Relaxed structures: Pm-3m TmIn3(100) on P63cm GdInO3(10-10)

4 cells of TmIn3(100) on 1 of GdInO3(10-10), with [011] along [1-210]; the film is strained by −1.8% and −4.5% in the plane and +3.3% along its normal. The learned potential PET-MAD placed the film on the substrate, for up to three pairs of terminations. DFT then relaxed up to 6 Å on each side of the interface, with the rest of the substrate held and the rest of the film rigid, and the same atoms of each slab alone.

The interface (24 Gd, 60 In, 72 O and 12 Tm atoms), relaxed in r2SCAN+rVV10:
168
Lattice="6.3234 0 0 0 12.2973 0 0 0 48" pbc="T T F"
O 1.782 0.852 6.691
O 6.115 3.331 6.739
O 4.547 7.002 6.688
O 0.212 9.483 6.737
In 1.835 2.868 6.898
O 2.116 4.885 6.908
In 4.491 9.017 6.897
O 4.208 11.033 6.906
Gd 6.254 5.624 6.981
Gd 0.071 11.775 6.981
Gd 3.176 0.007 8.509
In 5.208 2.824 8.535
Gd 3.148 6.156 8.509
In 1.116 8.974 8.533
O 5.437 0.72 8.556
O 3.141 2.428 8.584
O 0.888 6.868 8.554
O 3.184 8.577 8.581
O 5.054 4.962 8.663
O 1.271 11.111 8.663
O 2.179 4.936 10.226
O 4.145 11.085 10.226
O 6.307 3.152 10.349
O 0.017 9.302 10.349
In 2.088 2.829 10.391
Gd 6.32 5.719 10.427
In 4.235 8.978 10.39
Gd 0.004 11.868 10.427
O 2.023 0.753 10.553
O 4.301 6.902 10.552
O 5.178 0.761 12.021
O 1.146 6.91 12.021
In 5.269 2.837 12.179
O 3.162 3.176 12.18
Gd 3.162 5.714 12.18
In 1.054 8.985 12.179
O 3.162 9.324 12.18
Gd 3.162 11.863 12.18
O 5.358 4.933 12.333
O 0.966 11.082 12.333
Gd 0 0.023 14.005
O 2.291 0.761 14.005
O 0 2.46 14.005
In 2.109 2.837 14.005
O 1.931 4.933 14.005
Gd 0 6.172 14.005
O 4.032 6.91 14.005
O 0 8.609 14.005
In 4.214 8.985 14.005
O 4.392 11.082 14.005
O 5.358 4.933 15.678
O 0.966 11.082 15.678
In 5.269 2.837 15.832
O 3.162 3.176 15.831
Gd 3.162 5.714 15.831
In 1.054 8.985 15.832
O 3.162 9.324 15.831
Gd 3.162 11.863 15.831
O 5.178 0.761 15.99
O 1.146 6.91 15.99
O 2.016 0.761 17.497
O 4.307 6.91 17.497
In 2.107 2.837 17.655
O 0 3.176 17.656
Gd 0 5.714 17.656
In 4.216 8.985 17.655
O 0 9.324 17.656
Gd 0 11.863 17.656
O 2.196 4.933 17.809
O 4.127 11.082 17.809
Gd 3.162 0.023 19.481
O 5.453 0.761 19.481
O 3.162 2.46 19.481
In 5.271 2.837 19.481
O 5.093 4.933 19.481
Gd 3.162 6.172 19.481
O 0.87 6.91 19.481
O 3.162 8.609 19.481
In 1.053 8.985 19.481
O 1.23 11.082 19.481
O 2.196 4.933 21.154
O 4.127 11.082 21.154
In 2.107 2.837 21.308
O 0 3.176 21.307
Gd 0 5.714 21.307
In 4.216 8.985 21.308
O 0 9.324 21.307
Gd 0 11.863 21.307
O 2.016 0.761 21.466
O 4.307 6.91 21.466
O 5.175 0.772 22.985
O 1.148 6.92 22.985
In 5.272 2.853 23.144
Gd 3.163 5.703 23.062
In 1.052 9.001 23.144
Gd 3.161 11.852 23.062
O 3.158 3.165 23.159
O 3.166 9.313 23.159
O 5.353 4.949 23.313
O 0.971 11.097 23.313
Gd 6.302 0.075 24.926
O 2.288 0.764 24.93
O 1.917 4.909 24.903
Gd 0.022 6.224 24.926
O 4.036 6.913 24.93
O 4.407 11.057 24.903
O 6.314 2.503 25.015
In 2.137 2.833 25.029
O 0.011 8.652 25.016
In 4.188 8.981 25.029
Gd 3.168 5.672 26.561
Gd 3.157 11.821 26.561
O 5.4 5.172 26.78
O 0.925 11.32 26.779
O 5.1 0.671 26.891
In 5.447 2.918 26.934
O 3.222 3.242 26.914
O 1.225 6.82 26.891
In 0.877 9.066 26.934
O 3.103 9.391 26.914
Tm 0.072 6.003 28.483
Tm 6.253 12.152 28.483
Tm 3.029 2.949 29.065
Tm 3.295 9.098 29.066
In 6.302 2.928 29.574
In 3.227 6.023 29.604
In 0.022 9.077 29.574
In 3.098 12.172 29.604
In 1.522 1.36 31.645
In 4.723 1.373 31.575
In 1.552 4.503 31.624
In 4.746 4.477 31.599
In 1.602 7.522 31.575
In 4.803 7.508 31.644
In 1.577 10.626 31.599
In 4.772 10.651 31.624
Tm 3.158 2.925 33.953
In 6.316 2.924 34.038
Tm 0.013 5.998 33.968
In 0.007 9.072 34.038
Tm 3.166 9.074 33.953
Tm 6.311 12.147 33.968
In 3.17 6 34.051
In 3.153 12.148 34.051
In 1.581 1.389 36.317
In 4.743 1.389 36.317
In 1.581 4.464 36.317
In 4.743 4.464 36.317
In 1.581 7.538 36.317
In 4.743 7.538 36.317
In 1.581 10.612 36.317
In 4.743 10.612 36.317
Tm 3.16 2.924 38.647
Tm 6.322 5.998 38.647
Tm 3.16 9.072 38.647
Tm 6.322 12.147 38.647
In 6.322 2.925 38.788
In 3.161 6 38.788
In 6.322 9.074 38.788
In 3.161 12.148 38.788
In 1.582 1.387 41.217
In 4.742 1.387 41.224
In 1.58 4.462 41.224
In 4.743 4.461 41.217
In 1.582 7.536 41.217
In 4.742 7.536 41.224
In 1.58 10.61 41.224
In 4.743 10.61 41.217

The slab of P63cm GdInO3(10-10) alone (24 Gd, 24 In and 72 O atoms), relaxed in r2SCAN+rVV10:
120
Lattice="6.3234 0 0 0 12.2973 0 0 0 33.6" pbc="T T F"
O 1.782 0.852 6.748
O 4.547 7.002 6.745
O 6.115 3.331 6.796
O 0.212 9.483 6.795
In 1.835 2.868 6.955
O 2.116 4.885 6.965
Gd 6.254 5.624 7.039
In 4.491 9.017 6.954
O 4.208 11.033 6.963
Gd 0.071 11.775 7.039
Gd 3.176 0.007 8.566
O 5.437 0.72 8.613
O 3.141 2.428 8.641
In 5.208 2.824 8.592
Gd 3.148 6.156 8.566
O 0.888 6.868 8.611
O 3.184 8.577 8.638
In 1.116 8.974 8.59
O 5.054 4.962 8.72
O 1.271 11.111 8.72
O 2.179 4.936 10.283
O 4.145 11.085 10.284
In 2.088 2.829 10.448
O 6.307 3.152 10.406
In 4.235 8.978 10.447
O 0.017 9.302 10.406
Gd 6.32 5.719 10.484
Gd 0.004 11.868 10.484
O 2.023 0.753 10.611
O 4.301 6.902 10.609
O 5.178 0.761 12.078
O 1.146 6.91 12.078
In 5.269 2.837 12.236
O 3.162 3.176 12.237
Gd 3.162 5.714 12.237
In 1.054 8.985 12.236
O 3.162 9.324 12.237
Gd 3.162 11.863 12.237
O 5.358 4.933 12.39
O 0.966 11.082 12.39
Gd 0 0.023 14.062
O 2.291 0.761 14.062
O 0 2.46 14.062
In 2.109 2.837 14.062
O 1.931 4.933 14.062
Gd 0 6.172 14.062
O 4.032 6.91 14.062
O 0 8.609 14.062
In 4.214 8.985 14.062
O 4.392 11.082 14.062
O 5.358 4.933 15.735
O 0.966 11.082 15.735
In 5.269 2.837 15.889
O 3.162 3.176 15.888
Gd 3.162 5.714 15.888
In 1.054 8.985 15.889
O 3.162 9.324 15.888
Gd 3.162 11.863 15.888
O 5.178 0.761 16.047
O 1.146 6.91 16.047
O 2.016 0.761 17.554
O 4.307 6.91 17.554
In 2.107 2.837 17.712
O 0 3.176 17.713
Gd 0 5.714 17.713
In 4.216 8.985 17.712
O 0 9.324 17.713
Gd 0 11.863 17.713
O 2.196 4.933 17.866
O 4.127 11.082 17.866
Gd 3.162 0.023 19.539
O 5.453 0.761 19.539
O 3.162 2.46 19.539
In 5.271 2.837 19.539
O 5.093 4.933 19.539
Gd 3.162 6.172 19.539
O 0.87 6.91 19.539
O 3.162 8.609 19.539
In 1.053 8.985 19.539
O 1.23 11.082 19.539
O 2.196 4.933 21.211
O 4.127 11.082 21.211
In 2.107 2.837 21.365
O 0 3.176 21.364
Gd 0 5.714 21.364
In 4.216 8.985 21.365
O 0 9.324 21.364
Gd 0 11.863 21.364
O 2.016 0.761 21.523
O 4.307 6.91 21.523
O 5.181 0.765 23.021
O 1.142 6.913 23.021
In 5.256 2.833 23.177
O 3.135 3.153 23.211
Gd 3.16 5.716 23.154
In 1.067 8.982 23.177
O 3.188 9.302 23.211
Gd 3.163 11.865 23.154
O 5.352 4.928 23.351
O 0.972 11.077 23.351
O 1.904 4.957 24.946
O 4.419 11.106 24.946
O 2.289 0.725 25.042
O 6.307 2.451 24.996
In 2.059 2.828 25.044
O 4.034 6.873 25.042
O 0.016 8.6 24.996
In 4.264 8.976 25.044
Gd 0.011 0.022 25.087
Gd 6.312 6.171 25.086
In 5.032 2.878 26.706
O 5.302 4.894 26.71
Gd 3.093 5.637 26.66
In 1.291 9.027 26.706
O 1.021 11.042 26.71
Gd 3.23 11.786 26.66
O 2.985 3.316 26.835
O 3.338 9.465 26.835
O 4.977 0.869 26.916
O 1.346 7.017 26.916

The strained slab of Pm-3m TmIn3(100) alone (36 In and 12 Tm atoms), relaxed in r2SCAN+rVV10:
48
Lattice="6.3234 0 0 0 12.2973 0 0 0 25.6" pbc="T T F"
In 6.322 2.895 6.889
In 3.16 5.97 6.889
In 6.322 9.044 6.889
In 3.16 12.118 6.889
Tm 3.16 2.895 7.055
Tm 6.322 5.97 7.055
Tm 3.16 9.044 7.055
Tm 6.322 12.118 7.055
In 1.58 1.358 9.284
In 4.741 1.358 9.283
In 1.58 4.432 9.283
In 4.741 4.432 9.284
In 1.58 7.507 9.284
In 4.741 7.507 9.283
In 1.58 10.581 9.283
In 4.741 10.581 9.284
Tm 3.161 2.895 11.629
In 6.323 2.895 11.649
In 3.161 5.969 11.649
Tm 6.323 5.969 11.629
Tm 3.161 9.043 11.629
In 6.323 9.043 11.649
In 3.161 12.118 11.649
Tm 6.323 12.118 11.629
In 1.581 1.358 13.951
In 4.742 1.358 13.951
In 1.581 4.432 13.951
In 4.742 4.432 13.951
In 1.581 7.506 13.951
In 4.742 7.506 13.951
In 1.581 10.581 13.951
In 4.742 10.581 13.951
Tm 3.159 2.892 16.28
Tm 6.321 5.967 16.28
Tm 3.159 9.041 16.28
Tm 6.321 12.115 16.28
In 6.322 2.894 16.422
In 3.16 5.968 16.422
In 6.322 9.042 16.422
In 3.16 12.117 16.422
In 1.581 1.355 18.85
In 4.741 1.356 18.858
In 1.579 4.43 18.858
In 4.743 4.43 18.85
In 1.581 7.504 18.85
In 4.741 7.505 18.858
In 1.579 10.579 18.858
In 4.743 10.578 18.85

The interface (24 Gd, 60 In, 72 O and 12 Tm atoms), relaxed in r2SCAN+rVV10:
168
Lattice="6.3234 0 0 0 12.2973 0 0 0 48" pbc="T T F"
O 6.111 2.388 6.72
O 1.763 4.905 6.711
O 0.217 8.538 6.718
O 4.56 11.054 6.708
O 2.151 0.878 6.861
In 1.828 2.886 6.873
O 4.176 7.028 6.86
In 4.498 9.035 6.873
Gd 6.288 0.131 6.968
Gd 0.037 6.282 6.97
O 5.348 4.986 8.409
O 0.976 11.136 8.408
In 5.19 2.866 8.513
Gd 3.17 5.736 8.481
In 1.133 9.016 8.513
Gd 3.153 11.885 8.482
O 3.13 3.252 8.555
O 3.194 9.402 8.556
O 5.151 0.749 8.753
O 1.173 6.899 8.754
O 2.019 0.765 10.203
O 4.304 6.914 10.202
O 6.301 3.185 10.32
O 0.024 9.335 10.321
In 2.086 2.851 10.364
Gd 6.323 5.702 10.396
In 4.238 8.999 10.363
Gd 0 11.851 10.396
O 2.185 4.951 10.511
O 4.139 11.099 10.512
Gd 3.162 0.023 12.155
O 5.453 0.761 12.155
O 3.162 2.46 12.155
In 5.271 2.837 12.155
O 5.093 4.933 12.155
Gd 3.162 6.172 12.155
O 0.87 6.91 12.155
O 3.162 8.609 12.155
In 1.053 8.985 12.155
O 1.23 11.082 12.155
O 2.196 4.933 13.827
O 4.127 11.082 13.827
In 2.107 2.837 13.981
O 0 3.176 13.98
Gd 0 5.714 13.98
In 4.216 8.985 13.981
O 0 9.324 13.98
Gd 0 11.863 13.98
O 2.016 0.761 14.139
O 4.307 6.91 14.139
O 5.178 0.761 15.646
O 1.146 6.91 15.646
In 5.269 2.837 15.804
O 3.162 3.176 15.805
Gd 3.162 5.714 15.805
In 1.054 8.985 15.804
O 3.162 9.324 15.805
Gd 3.162 11.863 15.805
O 5.358 4.933 15.958
O 0.966 11.082 15.958
Gd 0 0.023 17.631
O 2.291 0.761 17.631
O 0 2.46 17.631
In 2.109 2.837 17.631
O 1.931 4.933 17.631
Gd 0 6.172 17.631
O 4.032 6.91 17.631
O 0 8.609 17.631
In 4.214 8.985 17.631
O 4.392 11.082 17.631
O 5.358 4.933 19.303
O 0.966 11.082 19.303
In 5.269 2.837 19.457
O 3.162 3.176 19.456
Gd 3.162 5.714 19.456
In 1.054 8.985 19.457
O 3.162 9.324 19.456
Gd 3.162 11.863 19.456
O 5.178 0.761 19.615
O 1.146 6.91 19.615
O 2.016 0.761 21.123
O 4.307 6.91 21.123
In 2.107 2.837 21.281
O 0 3.176 21.282
Gd 0 5.714 21.282
In 4.216 8.985 21.281
O 0 9.324 21.282
Gd 0 11.863 21.282
O 2.196 4.933 21.435
O 4.127 11.082 21.435
Gd 3.155 0.046 23.034
Gd 3.168 6.195 23.034
O 5.443 0.759 23.126
O 3.151 2.466 23.139
In 5.267 2.839 23.122
O 5.096 4.934 23.123
O 0.88 6.908 23.126
O 3.173 8.615 23.139
In 1.056 8.987 23.122
O 1.227 11.083 23.123
O 2.201 4.893 24.719
O 4.122 11.041 24.719
Gd 0.021 5.693 24.896
Gd 6.302 11.842 24.896
In 2.116 2.818 25.013
O 6.3 3.151 25.002
In 4.207 8.967 25.013
O 0.022 9.3 25.002
O 2.019 0.749 25.05
O 4.304 6.898 25.05
Gd 3.217 5.661 26.531
Gd 3.107 11.81 26.532
O 5.142 0.594 26.696
O 1.181 6.743 26.696
In 5.414 2.808 26.917
O 3.193 3.219 26.9
O 5.375 5.092 26.913
In 0.909 8.957 26.917
O 3.13 9.367 26.9
O 0.948 11.241 26.913
Tm 0.109 6.044 28.455
Tm 6.215 12.192 28.455
Tm 3.013 2.984 29.057
Tm 3.308 9.133 29.057
In 6.291 2.959 29.553
In 3.205 6.068 29.576
In 0.03 9.108 29.552
In 3.117 12.217 29.576
In 1.51 1.393 31.609
In 4.72 1.41 31.568
In 1.551 4.543 31.617
In 4.738 4.513 31.569
In 4.811 7.541 31.608
In 1.601 7.559 31.567
In 1.582 10.662 31.569
In 4.768 10.691 31.618
Tm 3.152 2.953 33.932
Tm 6.322 6.024 33.949
Tm 3.168 9.102 33.932
Tm 6.322 12.172 33.949
In 6.311 2.948 34.015
In 3.161 6.028 34.028
In 0.009 9.097 34.015
In 3.159 12.177 34.029
In 1.579 1.415 36.295
In 4.741 1.415 36.295
In 1.579 4.49 36.295
In 4.741 4.49 36.295
In 1.579 7.564 36.295
In 4.741 7.564 36.295
In 1.579 10.638 36.295
In 4.741 10.638 36.295
Tm 3.158 2.95 38.625
Tm 6.32 6.024 38.625
Tm 3.158 9.099 38.625
Tm 6.32 12.173 38.625
In 6.321 2.951 38.766
In 3.159 6.026 38.766
In 6.321 9.1 38.766
In 3.159 12.174 38.766
In 1.58 1.413 41.195
In 4.74 1.414 41.202
In 1.578 4.488 41.202
In 4.742 4.487 41.195
In 1.58 7.562 41.195
In 4.74 7.562 41.202
In 1.578 10.636 41.202
In 4.742 10.636 41.195

The slab of P63cm GdInO3(10-10) alone (24 Gd, 24 In and 72 O atoms), relaxed in r2SCAN+rVV10:
120
Lattice="6.3234 0 0 0 12.2973 0 0 0 33.6" pbc="T T F"
O 6.111 2.388 6.772
O 1.763 4.905 6.763
O 0.217 8.538 6.771
O 4.56 11.054 6.76
O 2.151 0.878 6.913
In 1.828 2.886 6.925
O 4.176 7.028 6.912
In 4.498 9.035 6.925
Gd 6.288 0.131 7.021
Gd 0.037 6.282 7.022
O 5.348 4.986 8.461
Gd 3.17 5.736 8.533
O 0.976 11.136 8.46
Gd 3.153 11.885 8.534
In 5.19 2.866 8.565
O 3.13 3.252 8.607
In 1.133 9.016 8.565
O 3.194 9.402 8.608
O 5.151 0.749 8.805
O 1.173 6.899 8.806
O 2.019 0.765 10.255
O 4.304 6.914 10.254
In 2.086 2.851 10.416
O 6.301 3.185 10.373
Gd 6.323 5.702 10.448
In 4.238 8.999 10.415
O 0.024 9.335 10.373
Gd 0 11.851 10.448
O 2.185 4.951 10.563
O 4.139 11.099 10.564
Gd 3.162 0.023 12.207
O 5.453 0.761 12.207
O 3.162 2.46 12.207
In 5.271 2.837 12.207
O 5.093 4.933 12.207
Gd 3.162 6.172 12.207
O 0.87 6.91 12.207
O 3.162 8.609 12.207
In 1.053 8.985 12.207
O 1.23 11.082 12.207
O 2.196 4.933 13.879
O 4.127 11.082 13.879
In 2.107 2.837 14.033
O 0 3.176 14.032
Gd 0 5.714 14.032
In 4.216 8.985 14.033
O 0 9.324 14.032
Gd 0 11.863 14.032
O 2.016 0.761 14.191
O 4.307 6.91 14.191
O 5.178 0.761 15.698
O 1.146 6.91 15.698
In 5.269 2.837 15.857
O 3.162 3.176 15.857
Gd 3.162 5.714 15.857
In 1.054 8.985 15.857
O 3.162 9.324 15.857
Gd 3.162 11.863 15.857
O 5.358 4.933 16.011
O 0.966 11.082 16.011
Gd 0 0.023 17.683
O 2.291 0.761 17.683
O 0 2.46 17.683
In 2.109 2.837 17.683
O 1.931 4.933 17.683
Gd 0 6.172 17.683
O 4.032 6.91 17.683
O 0 8.609 17.683
In 4.214 8.985 17.683
O 4.392 11.082 17.683
O 5.358 4.933 19.355
O 0.966 11.082 19.355
In 5.269 2.837 19.509
O 3.162 3.176 19.508
Gd 3.162 5.714 19.508
In 1.054 8.985 19.509
O 3.162 9.324 19.508
Gd 3.162 11.863 19.508
O 5.178 0.761 19.667
O 1.146 6.91 19.667
O 2.016 0.761 21.175
O 4.307 6.91 21.175
In 2.107 2.837 21.333
O 0 3.176 21.334
Gd 0 5.714 21.334
In 4.216 8.985 21.333
O 0 9.324 21.334
Gd 0 11.863 21.334
O 2.196 4.933 21.487
O 4.127 11.082 21.487
Gd 3.164 0.036 23.127
In 5.249 2.84 23.143
Gd 3.159 6.184 23.127
In 1.074 8.988 23.143
O 5.451 0.768 23.151
O 3.127 2.458 23.183
O 5.098 4.936 23.174
O 0.872 6.917 23.151
O 3.196 8.607 23.183
O 1.225 11.084 23.174
O 2.17 4.931 24.778
O 4.153 11.08 24.778
In 2.047 2.798 25.019
O 6.299 3.134 24.958
Gd 6.321 5.711 25.049
In 4.276 8.947 25.019
O 0.024 9.283 24.958
Gd 0.002 11.86 25.049
O 2.034 0.696 25.152
O 4.29 6.845 25.152
O 5.011 0.808 26.634
Gd 3.158 5.603 26.623
O 1.313 6.956 26.634
Gd 3.165 11.752 26.623
In 5.036 2.82 26.682
In 1.288 8.969 26.682
O 2.986 3.277 26.801
O 3.337 9.426 26.8
O 5.288 4.833 26.922
O 1.035 10.982 26.922

The interface (24 Gd, 60 In, 72 O and 12 Tm atoms), relaxed in r2SCAN+rVV10:
168
Lattice="6.3234 0 0 0 12.2973 0 0 0 48" pbc="T T F"
O 2.953 3.292 6.748
O 5.258 4.834 6.681
O 3.373 9.444 6.747
O 1.067 10.982 6.68
O 4.979 0.798 6.938
In 5.002 2.816 6.902
O 1.348 6.947 6.936
In 1.323 8.965 6.902
Gd 3.159 5.589 6.99
Gd 3.165 11.741 6.991
O 2.02 0.693 8.42
O 4.304 6.84 8.418
In 2.037 2.797 8.537
Gd 6.32 5.708 8.523
In 4.288 8.945 8.535
Gd 0.003 11.856 8.523
O 6.298 3.138 8.601
O 0.027 9.289 8.601
O 2.158 4.936 8.799
O 4.165 11.084 8.799
Gd 3.164 0.028 10.424
O 5.447 0.756 10.397
O 3.138 2.443 10.353
In 5.244 2.835 10.403
O 5.098 4.943 10.373
Gd 3.159 6.177 10.424
O 0.877 6.904 10.396
O 3.187 8.591 10.352
In 1.081 8.984 10.402
O 1.227 11.092 10.374
O 2.196 4.933 12.032
O 4.127 11.082 12.032
In 2.107 2.837 12.186
O 0 3.176 12.185
Gd 0 5.714 12.185
In 4.216 8.985 12.186
O 0 9.324 12.185
Gd 0 11.863 12.185
O 2.016 0.761 12.344
O 4.307 6.91 12.344
O 5.178 0.761 13.851
O 1.146 6.91 13.851
In 5.269 2.837 14.009
O 3.162 3.176 14.01
Gd 3.162 5.714 14.01
In 1.054 8.985 14.009
O 3.162 9.324 14.01
Gd 3.162 11.863 14.01
O 5.358 4.933 14.163
O 0.966 11.082 14.163
Gd 0 0.023 15.836
O 2.291 0.761 15.836
O 0 2.46 15.836
In 2.109 2.837 15.836
O 1.931 4.933 15.836
Gd 0 6.172 15.836
O 4.032 6.91 15.836
O 0 8.609 15.836
In 4.214 8.985 15.836
O 4.392 11.082 15.836
O 5.358 4.933 17.508
O 0.966 11.082 17.508
In 5.269 2.837 17.662
O 3.162 3.176 17.661
Gd 3.162 5.714 17.661
In 1.054 8.985 17.662
O 3.162 9.324 17.661
Gd 3.162 11.863 17.661
O 5.178 0.761 17.82
O 1.146 6.91 17.82
O 2.016 0.761 19.328
O 4.307 6.91 19.328
In 2.107 2.837 19.486
O 0 3.176 19.486
Gd 0 5.714 19.486
In 4.216 8.985 19.486
O 0 9.324 19.486
Gd 0 11.863 19.486
O 2.196 4.933 19.639
O 4.127 11.082 19.639
Gd 3.162 0.023 21.312
O 5.453 0.761 21.312
O 3.162 2.46 21.312
In 5.271 2.837 21.312
O 5.093 4.933 21.312
Gd 3.162 6.172 21.312
O 0.87 6.91 21.312
O 3.162 8.609 21.312
In 1.053 8.985 21.312
O 1.23 11.082 21.312
O 2.19 4.928 22.991
O 4.132 11.077 22.991
Gd 6.322 5.702 23.066
Gd 0.001 11.851 23.066
In 2.103 2.83 23.155
O 6.311 3.177 23.167
In 4.22 8.979 23.156
O 0.012 9.325 23.166
O 2.017 0.755 23.322
O 4.306 6.904 23.322
O 5.171 0.812 24.763
O 1.152 6.961 24.763
Gd 3.148 5.7 24.938
Gd 3.174 11.849 24.938
In 5.271 2.878 25.03
O 3.129 3.204 25.033
In 1.051 9.027 25.03
O 3.193 9.353 25.032
O 5.363 4.956 25.081
O 0.96 11.105 25.08
Gd 0.025 0.13 26.555
Gd 6.298 6.279 26.555
O 2.258 0.644 26.799
O 4.064 6.793 26.799
O 0.032 2.514 26.921
O 1.929 5.136 26.868
O 6.289 8.663 26.921
O 4.393 11.285 26.867
In 2.259 2.88 26.955
In 4.062 9.029 26.954
Tm 3.072 5.941 28.486
Tm 3.25 12.089 28.486
Tm 6.171 2.819 29.076
Tm 0.147 8.968 29.076
In 3.125 2.863 29.585
In 6.25 5.895 29.6
In 3.192 9.012 29.584
In 0.07 12.044 29.6
In 1.578 1.298 31.602
In 4.709 1.269 31.627
In 1.548 4.402 31.585
In 4.674 4.418 31.649
In 1.608 7.417 31.627
In 4.738 7.447 31.601
In 1.642 10.566 31.65
In 4.768 10.552 31.584
In 3.148 2.855 34.041
Tm 6.312 2.852 33.958
Tm 3.147 5.93 33.973
Tm 0.003 9 33.958
In 3.168 9.004 34.041
Tm 3.17 12.078 33.973
In 6.312 5.927 34.056
In 0.004 12.075 34.056
In 1.577 1.318 36.321
In 4.739 1.318 36.321
In 1.577 4.392 36.321
In 4.739 4.392 36.321
In 1.577 7.466 36.321
In 4.739 7.466 36.321
In 1.577 10.541 36.321
In 4.739 10.541 36.321
Tm 6.318 2.852 38.651
Tm 3.156 5.927 38.651
Tm 6.318 9.001 38.651
Tm 3.156 12.075 38.651
In 3.157 2.854 38.792
In 6.318 5.928 38.792
In 3.157 9.002 38.792
In 6.318 12.077 38.792
In 1.576 1.316 41.228
In 4.739 1.315 41.221
In 1.578 4.39 41.221
In 4.738 4.39 41.228
In 1.576 7.465 41.228
In 4.739 7.464 41.221
In 1.578 10.538 41.221
In 4.738 10.539 41.228

The slab of P63cm GdInO3(10-10) alone (24 Gd, 24 In and 72 O atoms), relaxed in r2SCAN+rVV10:
120
Lattice="6.3234 0 0 0 12.2973 0 0 0 33.6" pbc="T T F"
O 2.953 3.292 6.829
O 5.258 4.834 6.761
O 3.373 9.444 6.828
O 1.067 10.982 6.761
O 4.979 0.798 7.019
In 5.002 2.816 6.983
O 1.348 6.947 7.016
In 1.323 8.965 6.983
Gd 3.159 5.589 7.071
Gd 3.165 11.741 7.072
O 2.02 0.693 8.501
O 4.304 6.84 8.499
In 2.037 2.797 8.618
Gd 6.32 5.708 8.604
In 4.288 8.945 8.616
Gd 0.003 11.856 8.604
O 6.298 3.138 8.682
O 0.027 9.289 8.681
O 2.158 4.936 8.88
O 4.165 11.084 8.88
O 3.138 2.443 10.434
O 3.187 8.591 10.433
Gd 3.164 0.028 10.505
O 5.447 0.756 10.478
In 5.244 2.835 10.484
O 5.098 4.943 10.454
Gd 3.159 6.177 10.505
O 0.877 6.904 10.477
In 1.081 8.984 10.483
O 1.227 11.092 10.455
O 2.196 4.933 12.113
O 4.127 11.082 12.113
In 2.107 2.837 12.267
O 0 3.176 12.266
Gd 0 5.714 12.266
In 4.216 8.985 12.267
O 0 9.324 12.266
Gd 0 11.863 12.266
O 2.016 0.761 12.425
O 4.307 6.91 12.425
O 5.178 0.761 13.932
O 1.146 6.91 13.932
In 5.269 2.837 14.09
O 3.162 3.176 14.091
Gd 3.162 5.714 14.091
In 1.054 8.985 14.09
O 3.162 9.324 14.091
Gd 3.162 11.863 14.091
O 5.358 4.933 14.244
O 0.966 11.082 14.244
Gd 0 0.023 15.917
O 2.291 0.761 15.917
O 0 2.46 15.917
In 2.109 2.837 15.917
O 1.931 4.933 15.917
Gd 0 6.172 15.917
O 4.032 6.91 15.917
O 0 8.609 15.917
In 4.214 8.985 15.917
O 4.392 11.082 15.917
O 5.358 4.933 17.589
O 0.966 11.082 17.589
In 5.269 2.837 17.743
O 3.162 3.176 17.742
Gd 3.162 5.714 17.742
In 1.054 8.985 17.743
O 3.162 9.324 17.742
Gd 3.162 11.863 17.742
O 5.178 0.761 17.901
O 1.146 6.91 17.901
O 2.016 0.761 19.409
O 4.307 6.91 19.409
In 2.107 2.837 19.567
O 0 3.176 19.567
Gd 0 5.714 19.567
In 4.216 8.985 19.567
O 0 9.324 19.567
Gd 0 11.863 19.567
O 2.196 4.933 19.721
O 4.127 11.082 19.721
Gd 3.162 0.023 21.393
O 5.453 0.761 21.393
O 3.162 2.46 21.393
In 5.271 2.837 21.393
O 5.093 4.933 21.393
Gd 3.162 6.172 21.393
O 0.87 6.91 21.393
O 3.162 8.609 21.393
In 1.053 8.985 21.393
O 1.23 11.082 21.393
O 2.19 4.934 23.062
O 4.133 11.083 23.062
In 2.09 2.844 23.209
O 6.29 3.176 23.242
Gd 6.321 5.702 23.186
In 4.233 8.992 23.209
O 0.033 9.325 23.242
Gd 0.002 11.85 23.186
O 2.021 0.77 23.381
O 4.302 6.918 23.381
O 5.16 0.748 24.851
O 1.163 6.897 24.851
O 3.132 3.234 25.027
O 3.191 9.382 25.027
In 5.203 2.859 25.069
Gd 3.167 5.723 25.119
In 1.12 9.008 25.069
Gd 3.156 11.872 25.119
O 5.364 4.976 25.195
O 0.959 11.124 25.195
Gd 6.286 0.119 26.675
In 1.862 2.874 26.737
Gd 0.037 6.267 26.675
In 4.461 9.023 26.737
O 2.172 0.868 26.763
O 4.151 7.017 26.763
O 6.141 2.406 26.859
O 1.798 4.89 26.903
O 0.182 8.554 26.859
O 4.525 11.038 26.903
